Relaxed structures: Li2VSe2

Biaxial strain was applied to Li2VSe2 in the (001) plane. Positive strain is tensile. Indices refer to the conventional cell of the ordered crystal (Fmm2). On the tetragonal axes of the simpler crystal in which Li and V aren't told apart, (001) is of the type {001}. The atoms and the rest of the lattice relaxed, so that the only stress is the imposed one.

Li2VSe2 (Fmm2), -2% biaxial strain in the (001) plane, spin-polarized, relaxed in PBEsol (GPAW):
{"group": "Fmm2", "cell": {"a": 7.983, "b": 8.253, "c": 11.971}, "sites": [["Li", "4a", 0, 0, 0.7559], ["Li", "4a", 0, 0, 0.9967], ["Li", "8b", 0.25, 0.25, 0.2467], ["Se", "8c", 0, 0.239, 0.3746], ["Se", "8d", 0.2494, 0, 0.6265], ["V", "4a", 0, 0, 0.2498], ["V", "4a", 0, 0, 0.5019]]}

Li2VSe2 (Fmm2), -1% biaxial strain in the (001) plane, spin-polarized, relaxed in PBEsol (GPAW):
{"group": "Fmm2", "cell": {"a": 8.065, "b": 8.338, "c": 11.865}, "sites": [["Li", "4a", 0, 0, 0.7562], ["Li", "4a", 0, 0, 0.9966], ["Li", "8b", 0.25, 0.25, 0.2467], ["Se", "8c", 0, 0.238, 0.3744], ["Se", "8d", 0.2493, 0, 0.6267], ["V", "4a", 0, 0, 0.2494], ["V", "4a", 0, 0, 0.5023]]}

Li2VSe2 (Fmm2), +1% biaxial strain in the (001) plane, spin-polarized, relaxed in PBEsol (GPAW):
{"group": "Fmm2", "cell": {"a": 8.228, "b": 8.506, "c": 11.666}, "sites": [["Li", "4a", 0, 0, 0.0036], ["Li", "4a", 0, 0, 0.2434], ["Li", "8b", 0.25, 0.25, 0.2533], ["Se", "8c", 0, 0.2361, 0.6259], ["Se", "8d", 0.2491, 0, 0.373], ["V", "4a", 0, 0, 0.497], ["V", "4a", 0, 0, 0.7516]]}

Li2VSe2 (Fmm2), +2% biaxial strain in the (001) plane, spin-polarized, relaxed in PBEsol (GPAW):
{"group": "Fmm2", "cell": {"a": 8.309, "b": 8.59, "c": 11.572}, "sites": [["Li", "4a", 0, 0, 0.0037], ["Li", "4a", 0, 0, 0.2433], ["Li", "8b", 0.25, 0.25, 0.2533], ["Se", "8c", 0, 0.2351, 0.6261], ["Se", "8d", 0.249, 0, 0.3728], ["V", "4a", 0, 0, 0.4966], ["V", "4a", 0, 0, 0.752]]}

Li2VSe2 (Fmm2), +2% biaxial strain in the (001) plane, other dimensions held, spin-polarized, relaxed in PBEsol (GPAW):
{"group": "Fmm2", "cell": {"a": 8.309, "b": 8.59, "c": 11.764}, "sites": [["Li", "4a", 0, 0, 0.0028], ["Li", "4a", 0, 0, 0.2437], ["Li", "8b", 0.25, 0.25, 0.2534], ["Se", "8c", 0, 0.2339, 0.6267], ["Se", "8d", 0.2487, 0, 0.3722], ["V", "4a", 0, 0, 0.497], ["V", "4a", 0, 0, 0.7519]]}
